Relaxed structures: I4/mmm Gd2BiO2(101) on P-1 In4Sn3O12(001)

4 cells of Gd2BiO2(101) on 3 of In4Sn3O12(001), with [010] along [110]; the film is strained by +4.0% and +1.0% in the plane and −1.7% along its normal. The learned potential PET-MAD placed the film on the substrate, for up to three pairs of terminations. DFT then relaxed up to 6 Å on each side of the interface, with the rest of the substrate held and the rest of the film rigid, and the same atoms of each slab alone.

The interface (16 Bi, 32 Gd, 48 In, 176 O and 36 Sn atoms), relaxed in r2SCAN+rVV10:
308
Lattice="5.1666 6.1835 0 -13.3661 6.1835 0 0 0 51.2" pbc="T T F"
O -7.908 5.146 6.892
O -1.73 5.146 6.892
O -8.919 11.33 6.892
O -11.56 6.696 7.147
O -5.382 6.696 7.147
O 0.795 6.696 7.147
In -9.637 5.996 7.279
In -3.459 5.996 7.279
In 2.718 5.996 7.279
O -2.271 2.102 7.692
O -9.46 8.286 7.692
O -3.282 8.286 7.692
Sn -4.256 2.302 8.068
Sn 1.922 2.302 8.068
Sn -5.267 8.485 8.068
O -4.709 4.237 8.218
O 1.469 4.237 8.218
O -5.72 10.421 8.218
In -6.693 5.463 8.509
In -0.515 5.463 8.509
In -7.704 11.647 8.509
O 0.368 1.51 9.088
O -6.821 7.693 9.088
O -0.643 7.693 9.088
O -9.058 6.157 9.361
O -2.88 6.157 9.361
O 3.297 6.157 9.361
Sn -1.524 1.959 9.607
Sn -8.713 8.143 9.607
Sn -2.535 8.143 9.607
O -7.365 3.924 9.96
O -1.188 3.924 9.96
O -8.376 10.108 9.96
O -3.507 2.463 10.067
O -10.696 8.646 10.067
O -4.518 8.646 10.067
In -3.836 4.613 10.362
In 2.342 4.613 10.362
In -4.847 10.797 10.362
O -11.844 5.729 10.578
O -5.666 5.729 10.578
O 0.511 5.729 10.578
In -12.052 7.653 11.43
In -5.874 7.653 11.43
In 0.304 7.653 11.43
O -0.84 1.75 11.54
O -8.028 7.933 11.54
O -1.851 7.933 11.54
Sn -6.798 4.428 11.901
Sn -0.62 4.428 11.901
Sn -7.809 10.612 11.901
O -8.795 5.096 12.021
O -2.617 5.096 12.021
O 3.561 5.096 12.021
O -4.955 3.585 12.067
O 1.222 3.585 12.067
O -5.966 9.768 12.067
O -3.315 1.538 13.019
O -10.503 7.721 13.019
O -4.326 7.721 13.019
O -12.842 6.21 13.065
O -6.664 6.21 13.065
O -0.486 6.21 13.065
Sn -1.483 0.689 13.167
Sn -8.671 6.873 13.167
Sn -2.494 6.873 13.167
O -7.43 3.447 13.613
O -1.253 3.447 13.613
O -8.441 9.631 13.613
In -3.426 3.617 13.676
In 2.752 3.617 13.676
In -4.437 9.801 13.676
O -9.826 5.559 14.446
O -3.649 5.559 14.446
O 2.529 5.559 14.446
In -11.687 6.755 14.758
In -5.51 6.755 14.758
In 0.668 6.755 14.758
O -4.77 2.712 15.024
O 1.407 2.712 15.024
O -5.781 8.895 15.024
O -0.872 1.214 15.093
O -8.061 7.397 15.093
O -1.883 7.397 15.093
Sn -6.68 3.192 15.533
Sn -0.502 3.192 15.533
Sn -7.691 9.376 15.533
O -6.454 5.202 15.911
O -0.277 5.202 15.911
O -7.465 11.385 15.911
O -2.438 3.563 16.158
O -9.626 9.746 16.158
O -3.449 9.746 16.158
In -8.811 5.768 16.347
In -2.633 5.768 16.347
In 3.545 5.768 16.347
O -10.654 7.008 16.666
O -4.476 7.008 16.666
O 1.702 7.008 16.666
O -5.862 2.927 17.419
O 0.315 2.927 17.419
O -6.873 9.111 17.419
Sn -3.774 2.673 17.472
Sn -10.963 8.856 17.472
Sn -4.785 8.856 17.472
In -11.936 5.586 17.954
In -5.759 5.586 17.954
In 0.419 5.586 17.954
O -10.047 4.69 18.131
O -3.869 4.69 18.131
O 2.308 4.69 18.131
O -7.839 6.209 18.136
O -1.661 6.209 18.136
O 4.517 6.209 18.136
O -2.318 2.848 19.032
O -11.715 7.512 19.028
O -5.538 7.512 19.028
O 0.64 7.512 19.028
O -9.507 9.031 19.032
O -3.329 9.031 19.032
In -0.429 1.951 19.21
In -7.617 8.135 19.21
In -1.44 8.135 19.21
O -6.503 4.611 19.745
O -0.325 4.611 19.745
Sn -8.591 4.865 19.692
Sn -2.413 4.865 19.692
Sn 3.765 4.865 19.692
O -7.514 10.794 19.745
O -8.9 6.713 20.498
O -2.722 6.713 20.498
O 3.455 6.713 20.498
In -3.554 1.77 20.817
In -10.743 7.953 20.817
In -4.565 7.953 20.817
O -3.75 3.975 21.006
O 2.428 3.975 21.006
O -4.761 10.158 21.006
O 0.267 2.336 21.253
O -6.922 8.519 21.253
O -0.744 8.519 21.253
Sn -5.685 4.346 21.631
Sn 0.493 4.346 21.631
Sn -6.696 10.529 21.631
O -7.595 4.826 22.14
O -1.417 4.826 22.14
O -11.493 6.324 22.071
O -5.316 6.324 22.071
O 0.862 6.324 22.071
O -8.606 11.009 22.14
In -0.678 0.782 22.406
In -7.866 6.966 22.406
In -1.689 6.966 22.406
O -2.539 1.979 22.718
O -9.727 8.162 22.718
O -3.55 8.162 22.718
In -2.762 3.92 23.488
In -9.95 10.104 23.488
In -3.773 10.104 23.488
O -4.935 4.09 23.551
O 1.243 4.09 23.551
O -5.946 10.274 23.551
Sn -10.882 6.848 23.997
Sn -4.705 6.848 23.997
Sn 1.473 6.848 23.997
O 0.477 1.328 24.099
O -9.05 6 24.145
O -2.873 6 24.145
O 3.305 6 24.145
O -6.712 7.511 24.099
O -0.534 7.511 24.099
O -1.238 3.917 25.077
O -7.405 3.984 25.051
O -10.747 8.62 25.13
O -4.594 8.65 25.083
O -3.597 2.423 25.199
Sn -5.572 3.12 25.229
Sn 0.567 3.071 25.197
Sn -6.592 9.297 25.248
O -8.456 10.168 25.202
O -11.477 5.811 25.672
O -5.379 5.841 25.655
O 0.816 5.841 25.681
In -7.502 6.073 25.702
In -1.385 6.027 25.765
In 4.834 6.007 25.862
O -7.699 7.986 26.524
O -1.601 8.034 26.485
O -0.607 1.742 26.582
In -3.381 9.195 26.698
O -2.87 5.01 26.804
In -9.591 9.05 26.838
In -2.405 2.942 26.889
O 1.115 3.554 27.092
O -5.15 3.686 27.231
O -8.715 5.081 27.184
O -5.899 9.771 27.177
O 3.37 5.037 27.417
Sn -10.71 5.527 27.608
Sn 1.347 5.526 27.631
Sn -4.573 5.615 27.559
O -4.343 7.654 27.701
O -10.628 7.538 27.917
O -0.669 6.058 28.009
O 1.645 7.538 28.041
O -7.499 11.963 28.085
O -6.462 6.138 28.243
In -0.491 8.177 28.364
In 0.588 1.95 28.467
In -6.682 8.29 28.577
O -8.623 9.105 28.804
O -1.867 3.424 28.9
O -2.357 9.351 29.089
Sn -8.968 11.206 29.3
O 0.967 4.68 29.45
Sn -7.757 5.174 29.4
O -0.983 1.032 29.526
O -9.813 5.394 29.521
O -3.906 5.727 29.527
In -3.785 7.878 29.665
Sn -1.141 5.073 29.823
In -9.781 7.606 30.005
In -2.927 1.987 30.076
O -5.56 8.71 30.319
O -11.727 8.04 30.416
O 0.053 8.098 30.386
O -7.893 6.913 30.489
O -6.373 4.842 31.107
O 2.496 6.382 31.34
Gd 1.731 4.05 31.391
O -0.318 3.098 31.459
Gd -0.322 0.906 31.639
O -3.189 7.69 31.639
Gd -4.24 5.486 31.675
O -3.364 3.405 31.947
Gd -1.404 8.945 31.855
Gd -4.973 9.092 32.535
Gd -7.554 6.208 32.669
O -8.241 4.082 32.997
O -5.519 6.984 33.045
Gd -1.364 3.797 33.142
Gd 1.5 7.059 33.112
O 0.762 4.875 33.222
O -1.565 1.544 33.387
Bi -9.673 8.551 33.452
Bi -7.56 10.859 33.632
Bi -2.013 6.883 34.718
Bi -4.629 3.766 34.762
O -7.391 6.113 34.982
O -4.796 9.168 34.952
O -0.514 3.114 35.135
O 2.073 6.239 35.111
Gd -7.936 3.896 35.277
Gd 1.48 4.093 35.267
Gd -5.292 6.986 35.324
Gd -1.021 0.898 35.435
Gd -1.87 4.08 36.587
Gd -8.553 7.172 36.587
Gd 0.714 7.172 36.587
Gd -5.97 10.264 36.587
O -2.376 1.918 36.91
O -9.059 5.01 36.91
O 0.208 5.01 36.91
O -6.475 8.101 36.91
Bi -5.239 4.397 37.835
Bi -11.922 7.489 37.835
Bi -2.655 7.489 37.835
Bi -9.338 10.581 37.835
O -1.426 3.777 38.755
O -8.11 6.869 38.755
O 1.157 6.869 38.755
O -5.526 9.961 38.755
Gd -1.933 1.616 39.077
Gd -8.616 4.708 39.077
Gd 0.651 4.708 39.077
Gd -6.032 7.8 39.077
Gd -2.694 4.856 40.205
Gd -9.377 7.948 40.205
Gd -0.111 7.948 40.205
Gd -6.794 11.039 40.205
O -3.222 2.668 40.526
O -9.905 5.759 40.526
O -0.638 5.759 40.526
O -7.321 8.851 40.526
Bi 0.644 2.018 41.425
Bi -6.039 5.11 41.425
Bi 3.228 5.11 41.425
Bi -3.456 8.202 41.425
O -2.306 4.535 42.358
O -8.989 7.626 42.358
O 0.277 7.626 42.358
O -6.406 10.718 42.358
Gd -2.842 2.353 42.712
Gd -9.525 5.445 42.712
Gd -0.258 5.445 42.712
Gd -6.942 8.537 42.712
Gd -3.412 5.461 43.952
Gd -10.095 8.553 43.952
Gd -0.829 8.553 43.952
Gd -7.512 11.645 43.952
O -4.017 3.34 44.226
O -10.7 6.432 44.226
O -1.434 6.432 44.226
O -8.117 9.523 44.226
Bi -0.004 2.564 44.388
Bi -6.687 5.656 44.388
Bi 2.579 5.656 44.388
Bi -4.104 8.748 44.388

The strained slab of I4/mmm Gd2BiO2(101) alone (16 Bi, 32 Gd and 32 O atoms), relaxed in r2SCAN+rVV10:
80
Lattice="5.1666 6.1835 0 -13.3661 6.1835 0 0 0 25.92" pbc="T T F"
O 0.229 2.333 6.453
O -6.448 5.423 6.455
O 2.816 5.425 6.454
O -3.868 8.513 6.454
Gd -0.348 0.196 6.896
Gd -7.029 3.286 6.896
Gd 2.234 3.288 6.895
Gd -4.445 6.377 6.898
Gd -1.04 3.401 8.014
Gd -7.72 6.492 8.015
Gd 1.544 6.493 8.016
Gd -5.138 9.583 8.013
O -1.561 1.212 8.315
O -8.247 4.304 8.312
O 1.019 4.305 8.312
O -5.66 7.394 8.315
Bi -4.35 3.593 8.817
Bi -11.021 6.694 8.802
Bi -1.755 6.695 8.807
Bi -8.45 9.777 8.815
O -0.636 3.068 10.149
O -7.317 6.158 10.15
O -4.736 9.252 10.149
O 1.95 6.157 10.15
Gd -1.148 0.87 10.542
Gd -7.83 3.961 10.54
Gd 1.436 3.961 10.54
Gd -5.248 7.053 10.543
Gd -1.987 4.168 11.607
Gd -8.67 7.26 11.607
Gd 0.597 7.26 11.607
Gd -6.086 10.351 11.607
O -2.492 2.005 11.93
O -9.176 5.097 11.93
O 0.091 5.097 11.93
O -6.592 8.189 11.93
Bi -5.355 4.485 12.856
Bi -12.039 7.577 12.856
Bi -2.772 7.577 12.856
Bi -9.455 10.668 12.856
O -1.543 3.865 13.775
O -8.226 6.957 13.775
O 1.04 6.957 13.775
O -5.643 10.049 13.775
Gd -2.049 1.704 14.097
Gd -8.733 4.796 14.097
Gd 0.534 4.796 14.097
Gd -6.149 7.888 14.097
Gd -2.811 4.944 15.226
Gd -9.494 8.035 15.226
Gd -0.227 8.035 15.226
Gd -6.911 11.127 15.226
O -3.339 2.755 15.547
O -10.022 5.847 15.547
O -0.755 5.847 15.547
O -7.438 8.939 15.547
Bi 0.528 2.106 16.446
Bi -6.156 5.198 16.446
Bi 3.111 5.198 16.446
Bi -3.572 8.289 16.446
O -2.423 4.622 17.379
O -9.106 7.714 17.379
O 0.16 7.714 17.379
O -6.523 10.806 17.379
Gd -2.959 2.441 17.732
Gd -9.642 5.533 17.732
Gd -0.375 5.533 17.732
Gd -7.058 8.624 17.732
Gd -3.529 5.549 18.973
Gd -10.212 8.641 18.973
Gd -0.946 8.641 18.973
Gd -7.629 11.733 18.973
O -4.134 3.428 19.247
O -10.817 6.519 19.247
O -1.55 6.519 19.247
O -8.234 9.611 19.247
Bi -0.121 2.652 19.408
Bi -6.804 5.744 19.408
Bi 2.463 5.744 19.408
Bi -4.22 8.835 19.408

The interface (16 Bi, 32 Gd, 48 In, 176 O and 36 Sn atoms), relaxed in r2SCAN+rVV10:
308
Lattice="5.1666 6.1835 0 -13.3661 6.1835 0 0 0 51.2" pbc="T T F"
O -13.145 6.441 6.852
O -6.968 6.441 6.852
O -0.79 6.441 6.852
O -3.29 1.635 6.983
O -10.478 7.819 6.983
O -4.301 7.819 6.983
Sn -1.435 1.059 7.386
Sn -8.624 7.242 7.386
Sn -2.446 7.242 7.386
O -1.175 3.173 7.583
O -8.364 9.357 7.583
O -2.186 9.357 7.583
In -3.239 3.551 7.89
In 2.939 3.551 7.89
In -4.25 9.735 7.89
O -9.763 5.561 8.193
O -3.585 5.561 8.193
O 2.593 5.561 8.193
In -11.782 6.718 8.426
In -5.605 6.718 8.426
In 0.573 6.718 8.426
O -4.769 2.676 8.984
O 1.408 2.676 8.984
O -5.78 8.859 8.984
O -0.877 1.22 9.354
O -8.065 7.404 9.354
O -1.887 7.404 9.354
Sn -6.633 3.22 9.515
Sn -0.455 3.22 9.515
Sn -7.644 9.403 9.515
O -6.379 5.202 9.753
O -0.201 5.202 9.753
O -7.39 11.386 9.753
O -2.459 3.621 10.073
O -9.647 9.805 10.073
O -3.47 9.805 10.073
In -8.941 5.779 10.333
In -2.764 5.779 10.333
In 3.414 5.779 10.333
O -10.73 6.997 10.522
O -4.552 6.997 10.522
O 1.626 6.997 10.522
Sn -3.785 2.646 11.393
O -5.853 3.021 11.405
O 0.324 3.021 11.405
Sn -10.973 8.829 11.393
Sn -4.796 8.829 11.393
O -6.864 9.204 11.405
In -11.96 5.579 11.834
In -5.782 5.579 11.834
In 0.395 5.579 11.834
O -10.047 4.69 12.047
O -3.869 4.69 12.047
O 2.308 4.69 12.047
O -7.839 6.209 12.051
O -1.661 6.209 12.051
O 4.517 6.209 12.051
O -2.318 2.848 12.947
O -11.715 7.512 12.944
O -5.538 7.512 12.944
O 0.64 7.512 12.944
O -9.507 9.031 12.947
O -3.329 9.031 12.947
In -0.429 1.951 13.125
In -7.617 8.135 13.125
In -1.44 8.135 13.125
Sn -8.591 4.865 13.607
Sn -2.413 4.865 13.607
Sn 3.765 4.865 13.607
O -6.503 4.611 13.66
O -0.325 4.611 13.66
O -7.514 10.794 13.66
O -8.9 6.713 14.413
O -2.722 6.713 14.413
O 3.455 6.713 14.413
In -3.554 1.77 14.732
In -10.743 7.953 14.732
In -4.565 7.953 14.732
O -3.75 3.975 14.921
O 2.428 3.975 14.921
O -4.761 10.158 14.921
O 0.267 2.336 15.168
O -6.922 8.519 15.168
O -0.744 8.519 15.168
Sn -5.685 4.346 15.546
Sn 0.493 4.346 15.546
Sn -6.696 10.529 15.546
O -11.493 6.324 15.986
O -5.316 6.324 15.986
O 0.862 6.324 15.986
O -7.595 4.826 16.055
O -1.417 4.826 16.055
O -8.606 11.009 16.055
In -0.678 0.782 16.321
In -7.866 6.966 16.321
In -1.689 6.966 16.321
O -2.539 1.979 16.633
O -9.727 8.162 16.633
O -3.55 8.162 16.633
In -2.762 3.92 17.403
In -9.95 10.104 17.403
In -3.773 10.104 17.403
O -4.935 4.09 17.466
O 1.243 4.09 17.466
O -5.946 10.274 17.466
Sn -10.882 6.848 17.912
Sn -4.705 6.848 17.912
Sn 1.473 6.848 17.912
O 0.477 1.328 18.014
O -6.712 7.511 18.014
O -0.534 7.511 18.014
O -9.05 6 18.06
O -2.873 6 18.06
O 3.305 6 18.06
O -7.41 3.953 19.012
O -1.232 3.953 19.012
O -8.421 10.136 19.012
O -3.57 2.441 19.058
O -10.759 8.625 19.058
O -4.581 8.625 19.058
Sn -5.578 3.104 19.16
Sn 0.6 3.104 19.16
Sn -6.589 9.287 19.16
O -11.525 5.862 19.606
O -5.347 5.862 19.606
O 0.83 5.862 19.606
In -7.521 6.032 19.669
In -1.343 6.032 19.669
In 4.834 6.032 19.669
O -0.555 1.79 20.439
O -7.743 7.973 20.439
O -1.566 7.973 20.439
In -2.416 2.986 20.752
In -9.604 9.17 20.752
In -3.427 9.17 20.752
O -8.865 5.126 21.017
O -2.688 5.126 21.017
O 3.49 5.126 21.017
O -4.967 3.628 21.086
O 1.211 3.628 21.086
O -5.978 9.812 21.086
Sn -10.775 5.607 21.526
Sn -4.597 5.607 21.526
Sn 1.58 5.607 21.526
O -10.549 7.616 21.904
O -4.371 7.616 21.904
O 1.806 7.616 21.904
O -12.71 5.978 22.151
O -6.532 5.978 22.151
O -0.355 5.978 22.151
In 0.461 1.999 22.34
In -6.728 8.183 22.34
In -0.55 8.183 22.34
O -1.382 3.239 22.659
O -8.571 9.423 22.659
O -2.393 9.423 22.659
O -9.957 5.342 23.412
O -3.78 5.342 23.412
O 2.398 5.342 23.412
Sn -7.869 5.087 23.465
Sn -1.692 5.087 23.465
Sn -8.88 11.271 23.465
In -2.665 1.818 23.947
In -9.854 8.001 23.947
In -3.676 8.001 23.947
O -0.776 0.921 24.125
O -4.745 2.44 24.129
O 1.433 2.44 24.129
O -7.964 7.104 24.125
O -1.787 7.104 24.125
O -5.756 8.623 24.129
O -2.447 3.749 25.036
O -0.189 5.228 24.971
O -9.593 9.941 25.02
O -7.391 11.447 25.039
O -6.44 5.255 25.069
O -3.454 9.933 25.057
In -4.535 4.346 25.196
In 1.715 4.382 25.209
In -5.483 10.575 25.238
Sn 0.694 1.151 25.626
Sn -0.341 7.25 25.628
Sn -6.494 7.322 25.642
O 1.743 7.012 25.747
O -10.602 6.992 25.765
O -4.442 7.051 25.805
O 0.5 2.973 26.532
O -5.847 2.844 26.563
O -6.64 9.162 26.619
In -1.317 4.159 26.741
In -8.505 10.494 26.741
In -7.589 4.193 26.82
O -1.664 6.269 26.853
O -0.569 0.298 27.007
O -7.721 6.486 27.137
O -4.139 4.726 27.264
O 2.459 4.798 27.256
O -9.901 4.829 27.358
Sn -3.523 6.623 27.627
Sn -9.749 6.833 27.626
Sn 2.611 6.772 27.603
O -9.331 8.835 27.76
O -2.437 2.667 27.873
O -3.268 8.679 28.003
O 0.722 7.065 28.277
O -11.563 7.426 28.321
In -4.711 3.056 28.408
In 1.576 3.349 28.509
In -5.52 9.355 28.502
O -5.214 7.173 28.558
O -0.402 4.164 28.769
O -6.917 4.469 28.878
O -7.677 10.762 28.892
O -2.618 5.912 29.31
In -6.93 6.475 29.352
In -12.954 6.545 29.527
O 3.444 6.867 29.514
In -0.536 6.14 29.679
O -9.013 7.02 29.679
Sn -8.767 9.205 29.665
Sn -1.61 2.769 29.765
O -0.867 8.38 29.909
Sn -2.759 9.18 29.897
O -6.834 8.571 30.034
O 2.768 3.682 30.197
O -4.53 10.073 30.366
O 0.08 2.212 30.635
O -3.352 3.226 30.571
O -3.194 7.758 31.232
Gd -3.476 5.5 31.288
O -11.604 6.328 31.286
O -5.53 4.608 31.38
O -8.603 9.343 31.716
Gd -6.546 10.328 31.746
Gd -5.12 2.432 31.908
Gd -9.638 7.2 31.89
Bi -0.277 5.319 32.512
Gd 3.12 4.47 32.56
Gd 0.472 1.54 32.746
O -10.868 8.569 33.117
O -8.368 11.799 33.056
Gd -6.436 5.271 33.221
Gd -3.75 8.352 33.222
O -4.335 6.155 33.321
O -1.599 9.139 33.307
Bi -9.701 5.137 34.25
Bi -7.213 8.336 34.52
Bi -3.084 2.298 34.709
O 3.223 4.53 34.922
O 0.726 1.471 35.022
O -5.801 4.615 35.205
O -3.147 7.678 35.211
Gd -8.036 11.597 35.302
Gd -3.742 5.52 35.442
Gd -10.534 8.488 35.405
Gd -1.13 8.595 35.514
Gd -0.461 2.525 36.618
Gd -7.144 5.616 36.618
Gd 2.123 5.616 36.618
Gd -4.561 8.708 36.618
O 1.617 3.454 36.941
O -5.066 6.546 36.941
O 4.2 6.546 36.941
O -2.483 9.637 36.941
Bi -3.83 2.841 37.867
Bi -10.513 5.933 37.867
Bi -1.246 5.933 37.867
Bi -7.929 9.025 37.867
O -0.017 2.222 38.786
O -6.701 5.314 38.786
O 2.566 5.314 38.786
O -4.117 8.405 38.786
Gd 2.06 3.153 39.108
Gd -4.623 6.244 39.108
Gd 4.643 6.244 39.108
Gd -2.04 9.336 39.108
Gd -1.285 3.3 40.237
Gd -7.968 6.392 40.237
Gd 1.298 6.392 40.237
Gd -5.385 9.484 40.237
O -1.813 1.112 40.558
O -8.496 4.204 40.558
O 0.771 4.204 40.558
O -5.913 7.296 40.558
Bi -4.63 3.554 41.457
Bi -11.313 6.646 41.457
Bi -2.047 6.646 41.457
Bi -8.73 9.738 41.457
O -0.897 2.979 42.39
O -7.58 6.071 42.39
O 1.686 6.071 42.39
O -4.997 9.162 42.39
Gd -1.433 0.798 42.743
Gd -8.116 3.889 42.743
Gd 1.151 3.889 42.743
Gd -5.533 6.981 42.743
Gd -2.003 3.906 43.984
Gd -8.686 6.998 43.984
Gd 0.58 6.998 43.984
Gd -6.103 10.089 43.984
O -2.608 1.784 44.258
O -9.291 4.876 44.258
O -0.025 4.876 44.258
O -6.708 7.968 44.258
Bi -5.278 4.1 44.419
Bi -11.961 7.192 44.419
Bi -2.695 7.192 44.419
Bi -9.378 10.284 44.419
